Relaxed surfaces of Pr2Rh3Ge (R-3m)

Miller indices refer to the conventional cell with roughly a = 5.7 Å, c = 12.1 Å. A slab's termination, or an adsorbate's site, needn't be the most stable one. Unless it was free, the lattice is the bulk crystal's, which may come from another functional.

A (01-12) slab with H added as an adsorbate (4 Ge, 1 H, 8 Pr and 12 Rh atoms), relaxed in RPBE with the first 14 atoms held:
25
Lattice="5.271 0 0 0 11.5279 0 0 0 23.3022" pbc="T T F"
Rh 2.5 0 6.738
Ge 5.213 0 6.736
Pr 1.567 2.814 7.4
Pr 1.567 8.714 7.4
Rh 4.252 1.511 8.458
Rh 4.252 10.017 8.458
Rh 4.238 4.396 8.602
Rh 4.238 7.132 8.602
Pr 1.758 0 9.445
Pr 1.758 5.764 9.407
Rh 0.516 2.842 10.401
Ge 3.152 2.913 10.401
Ge 3.152 8.615 10.401
Rh 0.516 8.686 10.401
Pr 4.549 0 11.337
Pr 4.556 5.764 11.379
Rh 2.06 4.354 12.241
Rh 2.06 7.174 12.241
Rh 2.053 1.513 12.346
Rh 2.053 10.014 12.346
H 2.564 5.764 13.229
Pr 4.74 2.782 13.403
Pr 4.74 8.746 13.403
Rh 3.813 0 14.049
Ge 1.1 0 14.062

A (01-12) slab with H added as an adsorbate (4 Ge, 1 H, 8 Pr and 12 Rh atoms), relaxed in RPBE with the first 14 atoms held:
25
Lattice="5.271 0 0 0 11.5279 0 0 0 23.3022" pbc="T T F"
Rh 2.5 0 6.738
Ge 5.213 0 6.736
Pr 1.567 2.814 7.4
Pr 1.567 8.714 7.4
Rh 4.252 1.511 8.458
Rh 4.252 10.017 8.458
Rh 4.238 4.396 8.602
Rh 4.238 7.132 8.602
Pr 1.758 0 9.445
Pr 1.758 5.764 9.407
Rh 0.516 2.842 10.401
Ge 3.152 2.913 10.401
Ge 3.152 8.615 10.401
Rh 0.516 8.686 10.401
Pr 4.556 5.743 11.4
Pr 4.56 11.514 11.362
Rh 2.064 7.102 12.166
Rh 2.067 4.413 12.29
Rh 2.054 10.023 12.328
Rh 2.068 1.484 12.43
Pr 4.755 2.797 13.438
H 2.121 3.018 13.378
Pr 4.722 8.689 13.398
Ge 1.094 11.457 14.097
Rh 3.828 11.464 14.079

A (01-12) slab with CH3 added as an adsorbate (1 C, 4 Ge, 3 H, 8 Pr and 12 Rh atoms), relaxed in RPBE with the first 14 atoms held:
28
Lattice="5.271 0 0 0 11.5279 0 0 0 23.3022" pbc="T T F"
Rh 2.5 0 6.738
Ge 5.213 0 6.736
Pr 1.567 2.814 7.4
Pr 1.567 8.714 7.4
Rh 4.252 1.511 8.458
Rh 4.252 10.017 8.458
Rh 4.238 4.396 8.602
Rh 4.238 7.132 8.602
Pr 1.758 0 9.445
Pr 1.758 5.764 9.407
Rh 0.516 2.842 10.401
Ge 3.152 2.913 10.401
Ge 3.152 8.615 10.401
Rh 0.516 8.686 10.401
Pr 4.554 0.012 11.318
Pr 4.546 5.772 11.376
Rh 2.066 1.53 12.343
Rh 2.077 4.368 12.259
Rh 2.011 7.211 12.277
Rh 2.048 10.045 12.341
Pr 4.734 2.79 13.384
Pr 4.755 8.81 13.407
C 2.824 5.592 13.882
Rh 3.821 0.024 14.044
H 2.527 6.714 14.032
Ge 1.114 0.031 14.068
H 3.922 5.607 14.119
H 2.343 5.16 14.778

A (01-12) slab with CH3 added as an adsorbate (1 C, 4 Ge, 3 H, 8 Pr and 12 Rh atoms), relaxed in RPBE with the first 14 atoms held:
28
Lattice="5.271 0 0 0 11.5279 0 0 0 23.3022" pbc="T T F"
Rh 2.5 0 6.738
Ge 5.213 0 6.736
Pr 1.567 2.814 7.4
Pr 1.567 8.714 7.4
Rh 4.252 1.511 8.458
Rh 4.252 10.017 8.458
Rh 4.238 4.396 8.602
Rh 4.238 7.132 8.602
Pr 1.758 0 9.445
Pr 1.758 5.764 9.407
Rh 0.516 2.842 10.401
Ge 3.152 2.913 10.401
Ge 3.152 8.615 10.401
Rh 0.516 8.686 10.401
Pr 4.548 11.522 11.321
Pr 4.536 5.74 11.399
Rh 2.026 7.146 12.17
Rh 2.068 1.465 12.322
Rh 2.112 4.314 12.307
Rh 2.05 10.001 12.344
Pr 4.733 2.765 13.401
Pr 4.736 8.768 13.387
Ge 1.105 11.512 14.066
Rh 3.815 11.514 14.054
C 3.038 4.984 14.173
H 4.127 5.26 14.239
H 2.535 5.855 14.623
H 2.886 4.165 14.916

A (01-12) slab (4 Ge, 8 Pr and 12 Rh atoms), relaxed in RPBE with the first 14 atoms held:
24
Lattice="5.271 0 0 0 11.5279 0 0 0 23.3022" pbc="T T F"
Rh 2.5 0 6.738
Ge 5.213 0 6.736
Pr 1.567 2.814 7.4
Pr 1.567 8.714 7.4
Rh 4.252 1.511 8.458
Rh 4.252 10.017 8.458
Rh 4.238 4.396 8.602
Rh 4.238 7.132 8.602
Pr 1.758 0 9.445
Pr 1.758 5.764 9.407
Rh 0.516 2.842 10.401
Ge 3.152 2.913 10.401
Ge 3.152 8.615 10.401
Rh 0.516 8.686 10.401
Pr 4.547 0 11.357
Pr 4.545 5.764 11.395
Rh 2.065 4.395 12.199
Rh 2.064 7.132 12.199
Rh 2.051 1.509 12.342
Rh 2.052 10.019 12.343
Pr 4.742 2.815 13.402
Pr 4.755 8.714 13.403
Ge 1.091 0.001 14.066
Rh 3.806 0.001 14.059
